Relaxed surfaces of Ni2Sn5 (P-3m1)

Miller indices refer to the conventional cell with roughly a = 4.4 Å, c = 19.3 Å. A slab's termination, or an adsorbate's site, needn't be the most stable one. Unless it was free, the lattice is the bulk crystal's, which may come from another functional.

A (0001) slab (8 Ni and 20 Sn atoms), relaxed in r2SCAN with the first 18 atoms held:
28
Lattice="4.3669 0 0 0 7.5636 0 0 0 30.9576" pbc="T T F"
Sn 0 2.521 11.13
Sn 2.183 6.303 11.13
Ni 0 0 12.174
Ni 2.183 3.782 12.174
Sn 2.183 1.261 12.893
Sn 0 5.042 12.893
Sn 0 0 14.774
Sn 2.183 3.782 14.774
Ni 2.183 1.261 15.686
Ni 0 5.042 15.686
Sn 0 2.521 16.56
Sn 2.183 6.303 16.56
Sn 2.183 1.261 18.387
Sn 0 5.042 18.387
Ni 0 2.521 19.261
Ni 2.183 6.303 19.261
Sn 0 0 20.173
Sn 2.183 3.782 20.173
Sn 0 2.525 7.837
Sn 2.183 6.307 7.837
Sn 0 0.001 9.297
Sn 2.183 3.783 9.297
Sn 0 2.513 22.051
Sn 2.183 6.295 22.051
Ni 2.183 3.772 22.772
Ni 0 7.554 22.772
Sn 2.183 1.251 23.818
Sn 0 5.033 23.818

A (0001) slab with H added as an adsorbate (1 H, 16 Ni and 40 Sn atoms), relaxed in r2SCAN with the first 44 atoms held:
57
Lattice="4.3669 7.5636 0 -4.3669 7.5636 0 0 0 30.9576" pbc="T T F"
Sn 0 2.525 6.587
Sn -2.183 6.307 6.587
Sn 2.183 6.307 6.587
Sn 0 10.088 6.587
Sn 0 0.001 8.047
Sn -2.183 3.783 8.047
Sn 2.183 3.783 8.047
Sn 0 7.565 8.047
Sn 0 2.521 9.88
Sn -2.183 6.303 9.88
Sn 2.183 6.303 9.88
Sn 0 10.085 9.88
Ni 0 0 10.924
Ni -2.183 3.782 10.924
Ni 2.183 3.782 10.924
Ni 0 7.564 10.924
Sn 0 5.042 11.643
Sn -2.183 8.824 11.643
Sn 2.183 8.824 11.643
Sn 0 12.606 11.643
Sn 0 0 13.524
Sn -2.183 3.782 13.524
Sn 2.183 3.782 13.524
Sn 0 7.564 13.524
Ni 0 5.042 14.436
Ni -2.183 8.824 14.436
Ni 2.183 8.824 14.436
Ni 0 12.606 14.436
Sn 0 2.521 15.31
Sn -2.183 6.303 15.31
Sn 2.183 6.303 15.31
Sn 0 10.085 15.31
Sn 0 5.042 17.137
Sn -2.183 8.824 17.137
Sn 2.183 8.824 17.137
Sn 0 12.606 17.137
Ni 0 2.521 18.011
Ni -2.183 6.303 18.011
Ni 2.183 6.303 18.011
Ni 0 10.085 18.011
Sn 0 0 18.923
Sn -2.183 3.782 18.923
Sn 2.183 3.782 18.923
Sn 0 7.564 18.923
Sn 2.183 6.303 20.734
Sn 0.01 2.515 20.806
Sn -2.183 6.314 20.806
Sn -0.011 10.078 20.808
Ni 2.181 3.788 21.511
Ni 0.004 7.559 21.511
Ni 4.361 7.56 21.511
Ni -2.184 3.781 21.575
Sn 0.046 5.069 22.591
Sn -2.184 8.824 22.642
Sn 2.183 8.772 22.588
Sn -0.045 12.631 22.588
H -2.162 3.792 23.07

A (0001) slab with H added as an adsorbate (1 H, 16 Ni and 40 Sn atoms), relaxed in r2SCAN with the first 44 atoms held:
57
Lattice="4.3669 7.5636 0 -4.3669 7.5636 0 0 0 30.9576" pbc="T T F"
Sn 0 2.525 6.587
Sn -2.183 6.307 6.587
Sn 2.183 6.307 6.587
Sn 0 10.088 6.587
Sn 0 0.001 8.047
Sn -2.183 3.783 8.047
Sn 2.183 3.783 8.047
Sn 0 7.565 8.047
Sn 0 2.521 9.88
Sn -2.183 6.303 9.88
Sn 2.183 6.303 9.88
Sn 0 10.085 9.88
Ni 0 0 10.924
Ni -2.183 3.782 10.924
Ni 2.183 3.782 10.924
Ni 0 7.564 10.924
Sn 0 5.042 11.643
Sn -2.183 8.824 11.643
Sn 2.183 8.824 11.643
Sn 0 12.606 11.643
Sn 0 0 13.524
Sn -2.183 3.782 13.524
Sn 2.183 3.782 13.524
Sn 0 7.564 13.524
Ni 0 5.042 14.436
Ni -2.183 8.824 14.436
Ni 2.183 8.824 14.436
Ni 0 12.606 14.436
Sn 0 2.521 15.31
Sn -2.183 6.303 15.31
Sn 2.183 6.303 15.31
Sn 0 10.085 15.31
Sn 0 5.042 17.137
Sn -2.183 8.824 17.137
Sn 2.183 8.824 17.137
Sn 0 12.606 17.137
Ni 0 2.521 18.011
Ni -2.183 6.303 18.011
Ni 2.183 6.303 18.011
Ni 0 10.085 18.011
Sn 0 0 18.923
Sn -2.183 3.782 18.923
Sn 2.183 3.782 18.923
Sn 0 7.564 18.923
Sn 0 2.502 20.805
Sn -2.2 6.312 20.805
Sn 2.2 6.312 20.805
Sn 0 10.084 20.781
Ni 0 -0.001 21.547
Ni 0 7.567 21.514
Ni -2.18 11.343 21.514
Ni 2.18 11.343 21.514
Sn 0 5.042 22.5
Sn -2.183 8.824 22.58
Sn 2.183 8.824 22.58
Sn 0 12.605 22.58
H 0 5.041 24.235
